Relaxed surfaces of SiNi8Al2 (I4/mmm)

Miller indices refer to the conventional cell with roughly a = 3.6 Å, c = 19.5 Å. A slab's termination, or an adsorbate's site, needn't be the most stable one. Unless it was free, the lattice is the bulk crystal's, which may come from another functional.

A (116) slab (10 Al, 40 Ni and 5 Si atoms), relaxed in RPBE:
55
Lattice="5.2362 0 0 0 12.4121 0 0 0 22.3967" pbc="T T F"
Ni 1.334 1.895 7.036
Ni 3.902 1.895 7.036
Al 0 3.981 7.062
Si 0 12.393 7.064
Ni 2.618 4.044 7.153
Ni 1.316 6.155 7.226
Ni 3.92 6.155 7.226
Al 0 8.338 7.242
Ni 2.618 8.295 7.256
Ni 1.292 10.478 7.298
Ni 3.945 10.478 7.298
Ni 1.308 0.19 8.96
Ni 3.929 0.19 8.96
Al 2.618 2.34 9.11
Ni 0 2.38 9.124
Si 2.618 10.742 9.128
Ni 1.305 4.52 9.197
Ni 3.931 4.52 9.197
Ni 0 6.666 9.249
Al 2.618 6.708 9.3
Ni 1.31 8.854 9.337
Ni 3.926 8.854 9.337
Ni 1.314 10.97 11.013
Ni 3.922 10.97 11.013
Al 0 0.692 11.079
Ni 2.618 0.761 11.124
Ni 1.302 2.893 11.198
Ni 3.934 2.893 11.198
Si 0 9.099 11.198
Ni 2.618 5.024 11.272
Al 0 5.094 11.317
Ni 1.314 7.227 11.384
Ni 3.922 7.227 11.384
Ni 1.31 9.343 13.059
Ni 3.926 9.343 13.059
Ni 0 11.531 13.148
Al 2.618 11.489 13.097
Ni 1.305 1.266 13.199
Ni 3.931 1.266 13.199
Ni 0 3.405 13.272
Al 2.618 3.445 13.286
Si 2.618 7.455 13.269
Ni 1.308 5.595 13.437
Ni 3.929 5.595 13.437
Ni 1.292 7.719 15.098
Ni 3.945 7.719 15.098
Ni 2.618 9.902 15.141
Ni 2.618 1.741 15.244
Al 0 9.859 15.154
Ni 1.316 12.042 15.171
Ni 3.92 12.042 15.171
Al 0 1.804 15.335
Si 0 5.805 15.333
Ni 1.334 3.891 15.361
Ni 3.902 3.891 15.361

A (116) slab with C added as an adsorbate (20 Al, 1 C, 80 Ni and 10 Si atoms), relaxed in RPBE with the first 66 atoms held:
111
Lattice="10.4724 0 0 0 12.4121 0 0 0 22.3967" pbc="T T F"
Ni 1.334 1.895 5.786
Ni 3.902 1.895 5.786
Ni 6.57 1.895 5.786
Ni 9.139 1.895 5.786
Al 0 3.981 5.812
Al 5.236 3.981 5.812
Si 0 12.393 5.814
Si 5.236 12.393 5.814
Ni 2.618 4.044 5.903
Ni 7.854 4.044 5.903
Ni 1.316 6.155 5.976
Ni 3.92 6.155 5.976
Ni 6.552 6.155 5.976
Ni 9.156 6.155 5.976
Al 0 8.338 5.992
Ni 2.618 8.295 6.006
Al 5.236 8.338 5.992
Ni 7.854 8.295 6.006
Ni 1.292 10.478 6.048
Ni 3.945 10.478 6.048
Ni 6.528 10.478 6.048
Ni 9.181 10.478 6.048
Ni 1.308 0.19 7.71
Ni 3.929 0.19 7.71
Ni 6.544 0.19 7.71
Ni 9.165 0.19 7.71
Al 2.618 2.34 7.86
Al 7.854 2.34 7.86
Ni 0 2.38 7.874
Ni 5.236 2.38 7.874
Ni 1.305 4.52 7.947
Ni 3.931 4.52 7.947
Ni 6.542 4.52 7.947
Ni 9.167 4.52 7.947
Si 2.618 10.742 7.878
Si 7.854 10.742 7.878
Ni 0 6.666 7.999
Ni 5.236 6.666 7.999
Al 2.618 6.708 8.05
Al 7.854 6.708 8.05
Ni 1.31 8.854 8.087
Ni 3.926 8.854 8.087
Ni 6.547 8.854 8.087
Ni 9.162 8.854 8.087
Al 0 0.692 9.829
Al 5.236 0.692 9.829
Ni 1.314 10.97 9.763
Ni 3.922 10.97 9.763
Ni 6.551 10.97 9.763
Ni 9.158 10.97 9.763
Ni 2.618 0.761 9.874
Ni 7.854 0.761 9.874
Ni 1.302 2.893 9.948
Ni 3.934 2.893 9.948
Ni 6.538 2.893 9.948
Ni 9.171 2.893 9.948
Si 0 9.099 9.948
Si 5.236 9.099 9.948
Ni 2.618 5.024 10.022
Ni 7.854 5.024 10.022
Al 0 5.094 10.067
Al 5.236 5.094 10.067
Ni 1.314 7.227 10.134
Ni 3.922 7.227 10.134
Ni 6.551 7.227 10.134
Ni 9.158 7.227 10.134
Ni 6.548 9.316 11.8
Ni 9.161 9.317 11.8
Ni 1.327 9.365 11.84
Ni 3.909 9.365 11.84
Al 7.854 11.461 11.808
Ni 6.541 1.26 11.947
Ni 9.167 1.26 11.948
Al 2.618 11.529 11.879
Ni 5.264 11.513 11.874
Ni 10.445 11.513 11.874
Ni 1.297 1.275 11.965
Ni 3.939 1.275 11.965
Al 2.618 3.423 12.039
Ni 5.243 3.407 12.018
Ni 10.466 3.407 12.018
Al 7.854 3.45 12.039
Si 7.854 7.436 12.016
Si 2.618 7.456 12.007
Ni 1.319 5.584 12.186
Ni 3.917 5.585 12.186
Ni 6.531 5.596 12.188
Ni 9.178 5.596 12.188
Ni 1.315 7.738 13.844
Ni 3.921 7.738 13.844
Ni 6.53 7.681 13.849
Ni 9.179 7.681 13.849
Al 5.286 9.806 13.903
Al 10.423 9.807 13.903
Ni 7.854 9.879 13.878
Ni 6.652 12.046 13.896
Ni 9.056 12.046 13.896
Ni 7.854 1.784 13.994
Ni 2.618 10.14 14.012
Ni 0.956 12.055 13.985
Ni 4.28 12.055 13.986
Ni 2.618 1.492 14.125
Al 5.299 1.866 14.091
Al 10.41 1.866 14.092
Ni 1.354 3.846 14.098
Ni 3.883 3.845 14.098
Ni 6.583 3.944 14.123
Ni 9.126 3.944 14.123
Si 0.045 5.803 14.082
Si 5.191 5.803 14.082
C 2.618 11.996 14.569

A (116) slab with C added as an adsorbate (20 Al, 1 C, 80 Ni and 10 Si atoms), relaxed in RPBE with the first 66 atoms held:
111
Lattice="10.4724 0 0 0 12.4121 0 0 0 22.3967" pbc="T T F"
Ni 1.334 1.895 5.786
Ni 3.902 1.895 5.786
Ni 6.57 1.895 5.786
Ni 9.139 1.895 5.786
Al 0 3.981 5.812
Al 5.236 3.981 5.812
Si 0 12.393 5.814
Si 5.236 12.393 5.814
Ni 2.618 4.044 5.903
Ni 7.854 4.044 5.903
Ni 1.316 6.155 5.976
Ni 3.92 6.155 5.976
Ni 6.552 6.155 5.976
Ni 9.156 6.155 5.976
Al 0 8.338 5.992
Ni 2.618 8.295 6.006
Al 5.236 8.338 5.992
Ni 7.854 8.295 6.006
Ni 1.292 10.478 6.048
Ni 3.945 10.478 6.048
Ni 6.528 10.478 6.048
Ni 9.181 10.478 6.048
Ni 1.308 0.19 7.71
Ni 3.929 0.19 7.71
Ni 6.544 0.19 7.71
Ni 9.165 0.19 7.71
Al 2.618 2.34 7.86
Al 7.854 2.34 7.86
Ni 0 2.38 7.874
Ni 5.236 2.38 7.874
Ni 1.305 4.52 7.947
Ni 3.931 4.52 7.947
Ni 6.542 4.52 7.947
Ni 9.167 4.52 7.947
Si 2.618 10.742 7.878
Si 7.854 10.742 7.878
Ni 0 6.666 7.999
Ni 5.236 6.666 7.999
Al 2.618 6.708 8.05
Al 7.854 6.708 8.05
Ni 1.31 8.854 8.087
Ni 3.926 8.854 8.087
Ni 6.547 8.854 8.087
Ni 9.162 8.854 8.087
Al 0 0.692 9.829
Al 5.236 0.692 9.829
Ni 1.314 10.97 9.763
Ni 3.922 10.97 9.763
Ni 6.551 10.97 9.763
Ni 9.158 10.97 9.763
Ni 2.618 0.761 9.874
Ni 7.854 0.761 9.874
Ni 1.302 2.893 9.948
Ni 3.934 2.893 9.948
Ni 6.538 2.893 9.948
Ni 9.171 2.893 9.948
Si 0 9.099 9.948
Si 5.236 9.099 9.948
Ni 2.618 5.024 10.022
Ni 7.854 5.024 10.022
Al 0 5.094 10.067
Al 5.236 5.094 10.067
Ni 1.314 7.227 10.134
Ni 3.922 7.227 10.134
Ni 6.551 7.227 10.134
Ni 9.158 7.227 10.134
Ni 1.313 9.343 11.808
Ni 3.924 9.343 11.808
Ni 6.545 9.349 11.807
Ni 9.163 9.349 11.807
Al 2.618 11.491 11.838
Al 7.854 11.485 11.839
Ni 6.547 1.259 11.934
Ni 9.162 1.259 11.934
Ni 0.004 11.534 11.897
Ni 5.233 11.534 11.897
Ni 1.318 1.282 11.971
Ni 3.918 1.282 11.971
Ni 0.006 3.394 12.02
Ni 5.23 3.394 12.02
Al 7.854 3.447 12.031
Al 2.618 3.456 12.031
Si 2.618 7.444 12.022
Si 7.854 7.46 12.012
Ni 1.294 5.582 12.212
Ni 3.942 5.582 12.212
Ni 6.545 5.599 12.187
Ni 9.164 5.599 12.187
Ni 1.282 7.735 13.844
Ni 3.954 7.735 13.844
Ni 6.539 7.75 13.846
Ni 9.17 7.75 13.846
Ni 2.618 9.9 13.889
Al 5.237 9.87 13.907
Ni 7.854 9.913 13.89
Al 10.471 9.87 13.907
Ni 1.323 12.035 13.919
Ni 3.913 12.035 13.919
Ni 6.559 12.033 13.916
Ni 9.149 12.033 13.916
Ni 7.854 1.742 13.985
Al 5.297 1.773 14.047
Al 10.412 1.773 14.047
Ni 2.618 1.73 14.125
Ni 6.58 3.902 14.107
Ni 9.129 3.902 14.107
Si 5.285 5.851 14.103
Si 10.423 5.851 14.103
Ni 1.255 3.903 14.178
Ni 3.982 3.903 14.178
C 2.618 3.232 15.088

A (116) slab (20 Al, 80 Ni and 10 Si atoms), relaxed in RPBE with the first 66 atoms held:
110
Lattice="10.4724 0 0 0 12.4121 0 0 0 22.3967" pbc="T T F"
Ni 1.334 1.895 5.786
Ni 3.902 1.895 5.786
Ni 6.57 1.895 5.786
Ni 9.139 1.895 5.786
Al 0 3.981 5.812
Al 5.236 3.981 5.812
Si 0 12.393 5.814
Si 5.236 12.393 5.814
Ni 2.618 4.044 5.903
Ni 7.854 4.044 5.903
Ni 1.316 6.155 5.976
Ni 3.92 6.155 5.976
Ni 6.552 6.155 5.976
Ni 9.156 6.155 5.976
Al 0 8.338 5.992
Ni 2.618 8.295 6.006
Al 5.236 8.338 5.992
Ni 7.854 8.295 6.006
Ni 1.292 10.478 6.048
Ni 3.945 10.478 6.048
Ni 6.528 10.478 6.048
Ni 9.181 10.478 6.048
Ni 1.308 0.19 7.71
Ni 3.929 0.19 7.71
Ni 6.544 0.19 7.71
Ni 9.165 0.19 7.71
Al 2.618 2.34 7.86
Al 7.854 2.34 7.86
Ni 0 2.38 7.874
Ni 5.236 2.38 7.874
Ni 1.305 4.52 7.947
Ni 3.931 4.52 7.947
Ni 6.542 4.52 7.947
Ni 9.167 4.52 7.947
Si 2.618 10.742 7.878
Si 7.854 10.742 7.878
Ni 0 6.666 7.999
Ni 5.236 6.666 7.999
Al 2.618 6.708 8.05
Al 7.854 6.708 8.05
Ni 1.31 8.854 8.087
Ni 3.926 8.854 8.087
Ni 6.547 8.854 8.087
Ni 9.162 8.854 8.087
Al 0 0.692 9.829
Al 5.236 0.692 9.829
Ni 1.314 10.97 9.763
Ni 3.922 10.97 9.763
Ni 6.551 10.97 9.763
Ni 9.158 10.97 9.763
Ni 2.618 0.761 9.874
Ni 7.854 0.761 9.874
Ni 1.302 2.893 9.948
Ni 3.934 2.893 9.948
Ni 6.538 2.893 9.948
Ni 9.171 2.893 9.948
Si 0 9.099 9.948
Si 5.236 9.099 9.948
Ni 2.618 5.024 10.022
Ni 7.854 5.024 10.022
Al 0 5.094 10.067
Al 5.236 5.094 10.067
Ni 1.314 7.227 10.134
Ni 3.922 7.227 10.134
Ni 6.551 7.227 10.134
Ni 9.158 7.227 10.134
Ni 1.31 9.343 11.809
Ni 3.926 9.343 11.809
Ni 6.547 9.343 11.809
Ni 9.162 9.343 11.809
Al 2.618 11.489 11.847
Al 7.854 11.489 11.847
Ni 6.541 1.266 11.949
Ni 9.168 1.266 11.949
Ni 0.001 11.532 11.898
Ni 5.236 11.532 11.898
Ni 1.306 1.266 11.95
Ni 3.93 1.266 11.95
Ni 0 3.405 12.023
Al 2.618 3.446 12.037
Ni 5.236 3.406 12.022
Al 7.854 3.446 12.038
Si 2.618 7.456 12.018
Si 7.854 7.456 12.018
Ni 1.308 5.596 12.188
Ni 3.928 5.596 12.188
Ni 6.544 5.596 12.188
Ni 9.165 5.596 12.188
Ni 1.292 7.72 13.847
Ni 3.945 7.72 13.846
Ni 6.529 7.72 13.847
Ni 9.18 7.72 13.847
Al 0.001 9.861 13.903
Ni 2.618 9.905 13.891
Al 5.236 9.861 13.903
Ni 7.854 9.905 13.889
Ni 1.314 12.045 13.922
Ni 3.922 12.045 13.923
Ni 6.552 12.045 13.922
Ni 9.157 12.045 13.922
Ni 2.618 1.743 13.995
Ni 7.854 1.744 13.994
Al 0 1.808 14.085
Al 5.236 1.808 14.084
Ni 1.334 3.894 14.112
Ni 3.902 3.893 14.112
Ni 6.571 3.894 14.112
Ni 9.138 3.894 14.113
Si 0 5.806 14.083
Si 5.236 5.806 14.083

A (116) slab with O added as an adsorbate (20 Al, 80 Ni, 1 O and 10 Si atoms), relaxed in RPBE with the first 66 atoms held:
111
Lattice="10.4724 0 0 0 12.4121 0 0 0 22.3967" pbc="T T F"
Ni 1.334 1.895 5.786
Ni 3.902 1.895 5.786
Ni 6.57 1.895 5.786
Ni 9.139 1.895 5.786
Al 0 3.981 5.812
Al 5.236 3.981 5.812
Si 0 12.393 5.814
Si 5.236 12.393 5.814
Ni 2.618 4.044 5.903
Ni 7.854 4.044 5.903
Ni 1.316 6.155 5.976
Ni 3.92 6.155 5.976
Ni 6.552 6.155 5.976
Ni 9.156 6.155 5.976
Al 0 8.338 5.992
Ni 2.618 8.295 6.006
Al 5.236 8.338 5.992
Ni 7.854 8.295 6.006
Ni 1.292 10.478 6.048
Ni 3.945 10.478 6.048
Ni 6.528 10.478 6.048
Ni 9.181 10.478 6.048
Ni 1.308 0.19 7.71
Ni 3.929 0.19 7.71
Ni 6.544 0.19 7.71
Ni 9.165 0.19 7.71
Al 2.618 2.34 7.86
Al 7.854 2.34 7.86
Ni 0 2.38 7.874
Ni 5.236 2.38 7.874
Ni 1.305 4.52 7.947
Ni 3.931 4.52 7.947
Ni 6.542 4.52 7.947
Ni 9.167 4.52 7.947
Si 2.618 10.742 7.878
Si 7.854 10.742 7.878
Ni 0 6.666 7.999
Ni 5.236 6.666 7.999
Al 2.618 6.708 8.05
Al 7.854 6.708 8.05
Ni 1.31 8.854 8.087
Ni 3.926 8.854 8.087
Ni 6.547 8.854 8.087
Ni 9.162 8.854 8.087
Al 0 0.692 9.829
Al 5.236 0.692 9.829
Ni 1.314 10.97 9.763
Ni 3.922 10.97 9.763
Ni 6.551 10.97 9.763
Ni 9.158 10.97 9.763
Ni 2.618 0.761 9.874
Ni 7.854 0.761 9.874
Ni 1.302 2.893 9.948
Ni 3.934 2.893 9.948
Ni 6.538 2.893 9.948
Ni 9.171 2.893 9.948
Si 0 9.099 9.948
Si 5.236 9.099 9.948
Ni 2.618 5.024 10.022
Ni 7.854 5.024 10.022
Al 0 5.094 10.067
Al 5.236 5.094 10.067
Ni 1.314 7.227 10.134
Ni 3.922 7.227 10.134
Ni 6.551 7.227 10.134
Ni 9.158 7.227 10.134
Ni 1.315 9.343 11.806
Ni 3.931 9.346 11.808
Ni 6.548 9.344 11.807
Ni 9.164 9.342 11.81
Al 2.623 11.489 11.839
Al 7.855 11.487 11.833
Ni 3.938 1.261 11.937
Ni 0.007 11.526 11.887
Ni 5.242 11.536 11.893
Ni 1.3 1.265 11.96
Ni 6.573 1.278 11.968
Ni 9.184 1.264 11.974
Al 2.623 3.442 12.027
Ni 5.241 3.396 12.014
Ni 10.471 3.396 12.043
Si 2.623 7.459 12.014
Si 7.855 7.455 12.019
Al 7.869 3.445 12.055
Ni 1.308 5.602 12.169
Ni 3.927 5.594 12.184
Ni 6.542 5.595 12.18
Ni 9.157 5.582 12.203
Ni 1.301 7.725 13.845
Ni 3.945 7.722 13.843
Ni 6.527 7.716 13.849
Ni 9.182 7.726 13.847
Al 0.007 9.851 13.905
Ni 2.626 9.9 13.889
Al 5.235 9.857 13.907
Ni 7.838 9.886 13.888
Ni 1.325 12.022 13.912
Ni 3.92 12.036 13.913
Ni 6.564 12.031 13.908
Ni 9.162 11.989 13.883
Ni 2.637 1.74 13.988
Ni 7.819 1.727 14.087
Al 5.23 1.79 14.07
Ni 1.393 3.939 14.094
Ni 3.91 3.888 14.107
Ni 6.525 3.909 14.091
Si 0.014 5.828 14.064
Si 5.226 5.815 14.081
Al 0.112 1.774 14.181
Ni 9.18 3.945 14.167
O 9.199 2.353 15.214

A (116) slab with O added as an adsorbate (20 Al, 80 Ni, 1 O and 10 Si atoms), relaxed in RPBE with the first 66 atoms held:
111
Lattice="10.4724 0 0 0 12.4121 0 0 0 22.3967" pbc="T T F"
Ni 1.334 1.895 5.786
Ni 3.902 1.895 5.786
Ni 6.57 1.895 5.786
Ni 9.139 1.895 5.786
Al 0 3.981 5.812
Al 5.236 3.981 5.812
Si 0 12.393 5.814
Si 5.236 12.393 5.814
Ni 2.618 4.044 5.903
Ni 7.854 4.044 5.903
Ni 1.316 6.155 5.976
Ni 3.92 6.155 5.976
Ni 6.552 6.155 5.976
Ni 9.156 6.155 5.976
Al 0 8.338 5.992
Ni 2.618 8.295 6.006
Al 5.236 8.338 5.992
Ni 7.854 8.295 6.006
Ni 1.292 10.478 6.048
Ni 3.945 10.478 6.048
Ni 6.528 10.478 6.048
Ni 9.181 10.478 6.048
Ni 1.308 0.19 7.71
Ni 3.929 0.19 7.71
Ni 6.544 0.19 7.71
Ni 9.165 0.19 7.71
Al 2.618 2.34 7.86
Al 7.854 2.34 7.86
Ni 0 2.38 7.874
Ni 5.236 2.38 7.874
Ni 1.305 4.52 7.947
Ni 3.931 4.52 7.947
Ni 6.542 4.52 7.947
Ni 9.167 4.52 7.947
Si 2.618 10.742 7.878
Si 7.854 10.742 7.878
Ni 0 6.666 7.999
Ni 5.236 6.666 7.999
Al 2.618 6.708 8.05
Al 7.854 6.708 8.05
Ni 1.31 8.854 8.087
Ni 3.926 8.854 8.087
Ni 6.547 8.854 8.087
Ni 9.162 8.854 8.087
Al 0 0.692 9.829
Al 5.236 0.692 9.829
Ni 1.314 10.97 9.763
Ni 3.922 10.97 9.763
Ni 6.551 10.97 9.763
Ni 9.158 10.97 9.763
Ni 2.618 0.761 9.874
Ni 7.854 0.761 9.874
Ni 1.302 2.893 9.948
Ni 3.934 2.893 9.948
Ni 6.538 2.893 9.948
Ni 9.171 2.893 9.948
Si 0 9.099 9.948
Si 5.236 9.099 9.948
Ni 2.618 5.024 10.022
Ni 7.854 5.024 10.022
Al 0 5.094 10.067
Al 5.236 5.094 10.067
Ni 1.314 7.227 10.134
Ni 3.922 7.227 10.134
Ni 6.551 7.227 10.134
Ni 9.158 7.227 10.134
Ni 1.295 9.337 11.828
Ni 6.552 9.342 11.798
Ni 9.181 9.332 11.834
Ni 3.926 9.356 11.817
Al 2.61 11.473 11.85
Al 7.86 11.485 11.844
Ni 1.306 1.268 11.944
Ni 3.93 1.259 11.939
Ni 6.54 1.265 11.948
Ni 9.172 1.273 11.945
Ni 0.003 11.524 11.921
Ni 5.245 11.53 11.884
Ni 0.012 3.419 12.022
Ni 5.231 3.404 12.021
Al 7.85 3.438 12.031
Al 2.621 3.45 12.037
Si 2.623 7.47 12.03
Si 7.846 7.454 12.001
Ni 1.315 5.628 12.206
Ni 3.934 5.599 12.186
Ni 6.545 5.588 12.185
Ni 9.153 5.584 12.17
Ni 4.013 7.702 13.811
Ni 6.547 7.716 13.845
Ni 9.151 7.659 13.822
Ni 1.276 7.648 13.915
Al 5.257 9.858 13.899
Ni 7.844 9.907 13.89
Ni 3.915 12.011 13.892
Ni 6.555 12.041 13.913
Ni 1.332 12.092 13.906
Ni 9.138 12.063 13.924
Ni 2.64 1.747 13.985
Ni 7.843 1.736 13.994
Ni 2.655 9.878 13.982
Al 10.367 9.906 13.998
Al 0 1.803 14.083
Al 5.226 1.792 14.077
Ni 1.345 3.872 14.115
Ni 3.906 3.898 14.113
Ni 6.564 3.878 14.106
Ni 9.123 3.867 14.107
Si 10.454 5.75 14.062
Si 5.255 5.796 14.091
O 1.234 9.207 15.014

A (116) slab with O added as an adsorbate (20 Al, 80 Ni, 1 O and 10 Si atoms), relaxed in RPBE with the first 66 atoms held:
111
Lattice="10.4724 0 0 0 12.4121 0 0 0 22.3967" pbc="T T F"
Ni 1.334 1.895 5.786
Ni 3.902 1.895 5.786
Ni 6.57 1.895 5.786
Ni 9.139 1.895 5.786
Al 0 3.981 5.812
Al 5.236 3.981 5.812
Si 0 12.393 5.814
Si 5.236 12.393 5.814
Ni 2.618 4.044 5.903
Ni 7.854 4.044 5.903
Ni 1.316 6.155 5.976
Ni 3.92 6.155 5.976
Ni 6.552 6.155 5.976
Ni 9.156 6.155 5.976
Al 0 8.338 5.992
Ni 2.618 8.295 6.006
Al 5.236 8.338 5.992
Ni 7.854 8.295 6.006
Ni 1.292 10.478 6.048
Ni 3.945 10.478 6.048
Ni 6.528 10.478 6.048
Ni 9.181 10.478 6.048
Ni 1.308 0.19 7.71
Ni 3.929 0.19 7.71
Ni 6.544 0.19 7.71
Ni 9.165 0.19 7.71
Al 2.618 2.34 7.86
Al 7.854 2.34 7.86
Ni 0 2.38 7.874
Ni 5.236 2.38 7.874
Ni 1.305 4.52 7.947
Ni 3.931 4.52 7.947
Ni 6.542 4.52 7.947
Ni 9.167 4.52 7.947
Si 2.618 10.742 7.878
Si 7.854 10.742 7.878
Ni 0 6.666 7.999
Ni 5.236 6.666 7.999
Al 2.618 6.708 8.05
Al 7.854 6.708 8.05
Ni 1.31 8.854 8.087
Ni 3.926 8.854 8.087
Ni 6.547 8.854 8.087
Ni 9.162 8.854 8.087
Al 0 0.692 9.829
Al 5.236 0.692 9.829
Ni 1.314 10.97 9.763
Ni 3.922 10.97 9.763
Ni 6.551 10.97 9.763
Ni 9.158 10.97 9.763
Ni 2.618 0.761 9.874
Ni 7.854 0.761 9.874
Ni 1.302 2.893 9.948
Ni 3.934 2.893 9.948
Ni 6.538 2.893 9.948
Ni 9.171 2.893 9.948
Si 0 9.099 9.948
Si 5.236 9.099 9.948
Ni 2.618 5.024 10.022
Ni 7.854 5.024 10.022
Al 0 5.094 10.067
Al 5.236 5.094 10.067
Ni 1.314 7.227 10.134
Ni 3.922 7.227 10.134
Ni 6.551 7.227 10.134
Ni 9.158 7.227 10.134
Ni 3.927 9.336 11.797
Ni 6.546 9.336 11.797
Ni 1.312 9.351 11.81
Ni 9.16 9.351 11.81
Al 2.623 11.498 11.839
Al 7.849 11.498 11.839
Ni 3.942 1.265 11.947
Ni 6.53 1.265 11.947
Ni 5.236 11.521 11.888
Ni 0 11.556 11.888
Ni 1.313 1.283 11.958
Ni 9.16 1.283 11.958
Ni 0 3.405 12.011
Al 2.637 3.444 12.02
Ni 5.236 3.412 12.02
Al 7.835 3.444 12.02
Si 2.603 7.462 12.037
Si 7.869 7.462 12.037
Ni 1.307 5.589 12.217
Ni 3.925 5.603 12.185
Ni 6.548 5.603 12.185
Ni 9.166 5.589 12.217
Ni 3.951 7.718 13.853
Ni 6.522 7.718 13.853
Ni 1.289 7.82 13.898
Ni 9.183 7.82 13.898
Ni 2.641 9.909 13.868
Al 5.236 9.85 13.899
Ni 7.832 9.909 13.868
Al 0 9.954 13.86
Ni 1.346 12.039 13.919
Ni 3.939 12.023 13.917
Ni 6.533 12.023 13.917
Ni 9.126 12.039 13.919
Ni 2.661 1.7 14.001
Ni 7.811 1.7 14.001
Al 0 1.713 14.096
Al 5.236 1.801 14.093
Ni 1.347 3.751 14.082
Ni 9.125 3.751 14.082
Ni 3.902 3.884 14.104
Ni 6.57 3.884 14.104
Si 0 5.566 14.097
Si 5.236 5.799 14.077
O 0 6.89 15.109
